Relaxed structures: P63mc GaN(0001)A on P63/mmc WS2(0001)

4 cells of GaN(0001)A on 4 of WS2(0001), with [2-1-10] along [11-20]; the film is strained by −0.5% and −0.5% in the plane and +0.3% along its normal. The learned potential PET-MAD placed the film on the substrate, for up to three pairs of terminations. DFT then relaxed up to 6 Å on each side of the interface, with the rest of the substrate held and the rest of the film rigid, and the same atoms of each slab alone.

The strained slab of P63mc GaN(0001)A alone (36 Ga and 36 N atoms), relaxed in r2SCAN+rVV10:
72
Lattice="6.3348 0 0 -3.1674 5.4861 0 0 0 35.84" pbc="T T F"
N -1.586 2.75 6.583
Ga -0.171 1.933 7.699
Ga 3.333 1.934 7.698
Ga -1.586 4.384 7.699
N 1.582 0.922 8.128
Ga 1.581 4.579 8.314
N 4.748 0.902 8.601
N 0.014 3.674 8.601
N 3.148 3.675 8.601
Ga 1.581 0.922 10.275
Ga 4.748 0.939 10.523
Ga -0.017 3.657 10.523
Ga 3.179 3.657 10.523
N 0.028 1.819 11.093
N 3.134 1.819 11.094
N -1.586 4.615 11.093
N 1.581 4.58 11.137
Ga -0.003 1.837 13.056
Ga 3.165 1.837 13.056
Ga -1.587 4.58 13.056
Ga 1.581 4.58 13.056
N 1.581 0.923 13.704
N 4.748 0.923 13.704
N -0.003 3.666 13.704
N 3.165 3.666 13.704
Ga 1.581 0.923 15.655
Ga 4.748 0.923 15.655
Ga -0.003 3.666 15.655
Ga 3.165 3.666 15.655
N -0.003 1.837 16.302
N 3.165 1.837 16.302
N -1.587 4.58 16.302
N 1.581 4.58 16.302
Ga -0.003 1.837 18.254
Ga 3.165 1.837 18.254
Ga -1.587 4.58 18.254
Ga 1.581 4.58 18.254
N 1.581 0.923 18.901
N 4.748 0.923 18.901
N -0.003 3.666 18.901
N 3.165 3.666 18.901
Ga 1.581 0.923 20.853
Ga 4.748 0.923 20.853
Ga -0.003 3.666 20.853
Ga 3.165 3.666 20.853
N -0.003 1.837 21.5
N 3.165 1.837 21.5
N -1.587 4.58 21.5
N 1.581 4.58 21.5
Ga -0.003 1.837 23.451
Ga 3.165 1.837 23.451
Ga -1.587 4.58 23.451
Ga 1.581 4.58 23.451
N 1.581 0.923 24.099
N 4.748 0.923 24.099
N -0.003 3.666 24.099
N 3.165 3.666 24.099
Ga 1.582 0.923 26.048
Ga 4.75 0.898 26.046
Ga 0.021 3.679 26.047
Ga 3.144 3.679 26.047
N 0.009 1.831 26.688
N 3.154 1.831 26.688
N -1.585 4.593 26.688
N 1.582 4.581 26.664
Ga -0.211 1.958 28.621
Ga 3.376 1.956 28.62
Ga -1.585 4.335 28.62
Ga 1.583 4.581 28.682
N 4.749 0.89 29.235
N 0.026 3.682 29.236
N 3.138 3.679 29.233

The interface (36 Ga, 36 N, 32 S and 16 W atoms), relaxed in r2SCAN+rVV10:
120
Lattice="6.3348 0 0 -3.1674 5.4861 0 0 0 60.48" pbc="T T F"
S 1.585 0.913 6.557
S 4.752 0.913 6.557
S 0.001 3.656 6.557
S 3.169 3.656 6.557
W -0.001 1.827 8.118
W 3.167 1.827 8.118
W -1.584 4.57 8.118
W 1.583 4.57 8.118
S 1.584 0.914 9.68
S 4.751 0.914 9.68
S 0 3.657 9.68
S 3.168 3.657 9.68
S 0 1.829 12.733
S 3.167 1.829 12.733
S -1.584 4.572 12.733
S 1.584 4.572 12.733
W 1.584 0.914 14.295
W 4.751 0.914 14.295
W 0 3.657 14.295
W 3.167 3.657 14.295
S 0 1.829 15.857
S 3.167 1.829 15.857
S -1.584 4.572 15.857
S 1.584 4.572 15.857
S 1.584 0.914 18.943
S 4.751 0.914 18.943
S 0 3.657 18.943
S 3.167 3.657 18.943
W 0 1.829 20.505
W 3.167 1.829 20.505
W -1.584 4.572 20.505
W 1.584 4.572 20.505
S 1.584 0.914 22.066
S 4.751 0.914 22.066
S 0 3.657 22.066
S 3.167 3.657 22.066
S 0.008 1.83 25.143
S 3.174 1.833 25.119
S -1.577 4.575 25.143
S 1.594 4.576 25.143
W 1.616 0.93 26.701
W 4.735 0.932 26.701
W 3.177 3.634 26.701
W 0.009 3.66 26.701
S 0.008 1.825 28.243
S -1.581 4.578 28.244
S 1.598 4.579 28.243
S 3.175 1.833 28.303
Ga 0.01 1.876 30.899
Ga -1.54 4.555 30.898
Ga 1.556 4.552 30.899
N 0.008 0.004 31.246
N 3.176 0.014 31.24
N 1.605 2.739 31.239
N 4.75 2.741 31.24
Ga 3.177 0.038 33.175
Ga 1.623 2.729 33.174
Ga 4.731 2.729 33.176
Ga 0.009 0.004 33.283
N 0.009 1.838 33.843
N -1.569 4.572 33.843
N 1.588 4.572 33.843
N 3.177 1.832 33.871
Ga 0.009 1.832 35.801
Ga 3.177 1.832 35.801
Ga -1.574 4.575 35.801
Ga 1.593 4.575 35.801
N 0.009 0.003 36.448
N 3.177 0.003 36.448
N -1.575 2.746 36.448
N 1.593 2.746 36.448
Ga 0.009 0.003 38.4
Ga 3.177 0.003 38.4
Ga -1.575 2.746 38.4
Ga 1.593 2.746 38.4
N 0.009 1.832 39.047
N 3.177 1.832 39.047
N -1.575 4.575 39.047
N 1.593 4.575 39.047
Ga 0.009 1.832 40.998
Ga 3.177 1.832 40.998
Ga -1.574 4.575 40.998
Ga 1.593 4.575 40.998
N 0.009 0.003 41.646
N 3.177 0.003 41.646
N -1.575 2.746 41.646
N 1.593 2.746 41.646
Ga 0.009 0.003 43.597
Ga 3.177 0.003 43.597
Ga -1.575 2.746 43.597
Ga 1.593 2.746 43.597
N 0.009 1.832 44.245
N 3.177 1.832 44.245
N -1.575 4.575 44.245
N 1.593 4.575 44.245
Ga 0.009 1.832 46.196
Ga 3.177 1.832 46.196
Ga -1.574 4.575 46.196
Ga 1.593 4.575 46.196
N 0.009 0.003 46.844
N 3.177 0.003 46.844
N -1.575 2.746 46.844
N 1.593 2.746 46.844
Ga 0.01 0.008 48.825
Ga 3.177 0.004 48.801
Ga -1.571 2.745 48.825
Ga 1.59 2.745 48.825
N 0.01 1.833 49.403
N 3.177 1.823 49.406
N -1.566 4.58 49.407
N 1.586 4.58 49.406
Ga 3.177 1.861 51.413
Ga -1.598 4.56 51.415
Ga 1.619 4.559 51.413
Ga 0.01 1.83 51.467
N 0.01 0.002 51.872
N -1.572 2.743 51.87
N 1.592 2.743 51.871
N 3.179 0.002 52.011
Ga 3.188 0.021 53.944

The strained slab of P63mc GaN(0001)A alone (36 Ga and 36 N atoms), relaxed in r2SCAN+rVV10:
72
Lattice="6.3348 0 0 -3.1674 5.4861 0 0 0 38.4" pbc="T T F"
Ga 0.011 1.89 7.711
Ga 1.546 4.548 7.712
Ga -1.529 4.551 7.71
N 0.009 0.006 7.98
N 3.177 0.031 7.985
N 1.619 2.734 7.985
N 4.738 2.735 7.985
Ga 3.177 0.044 9.928
Ga 1.627 2.729 9.927
Ga 4.728 2.729 9.928
Ga 0.01 0.006 10.049
N 0.01 1.84 10.598
N 3.178 1.834 10.629
N -1.569 4.574 10.598
N 1.589 4.574 10.598
Ga 0.01 1.835 12.559
Ga 3.178 1.835 12.559
Ga -1.573 4.578 12.559
Ga 1.594 4.578 12.559
N 0.01 0.006 13.207
N 3.178 0.006 13.207
N -1.573 2.749 13.207
N 1.594 2.749 13.207
Ga 0.01 0.006 15.158
Ga 3.178 0.006 15.158
Ga -1.573 2.749 15.158
Ga 1.594 2.749 15.158
N 0.01 1.835 15.806
N 3.178 1.835 15.806
N -1.573 4.578 15.806
N 1.594 4.578 15.806
Ga 0.01 1.835 17.757
Ga 3.178 1.835 17.757
Ga -1.573 4.578 17.757
Ga 1.594 4.578 17.757
N 0.01 0.006 18.405
N 3.178 0.006 18.405
N -1.573 2.749 18.405
N 1.594 2.749 18.405
Ga 0.01 0.006 20.356
Ga 3.178 0.006 20.356
Ga -1.573 2.749 20.356
Ga 1.594 2.749 20.356
N 0.01 1.835 21.004
N 3.178 1.835 21.004
N -1.573 4.578 21.004
N 1.594 4.578 21.004
Ga 0.01 1.835 22.955
Ga 3.178 1.835 22.955
Ga -1.573 4.578 22.955
Ga 1.594 4.578 22.955
N 0.01 0.006 23.602
N 3.178 0.006 23.602
N -1.573 2.749 23.602
N 1.594 2.749 23.602
Ga 0.011 0.011 25.584
Ga 3.178 0.007 25.56
Ga -1.569 2.748 25.584
Ga 1.591 2.748 25.584
N 0.011 1.836 26.162
N 3.178 1.826 26.165
N -1.564 4.583 26.166
N 1.587 4.583 26.165
Ga 0.011 1.833 28.225
Ga 3.178 1.864 28.172
Ga -1.597 4.563 28.174
Ga 1.62 4.562 28.172
N 0.011 0.005 28.631
N -1.571 2.746 28.629
N 1.593 2.746 28.63
N 3.18 0.005 28.77
Ga 3.189 0.024 30.703
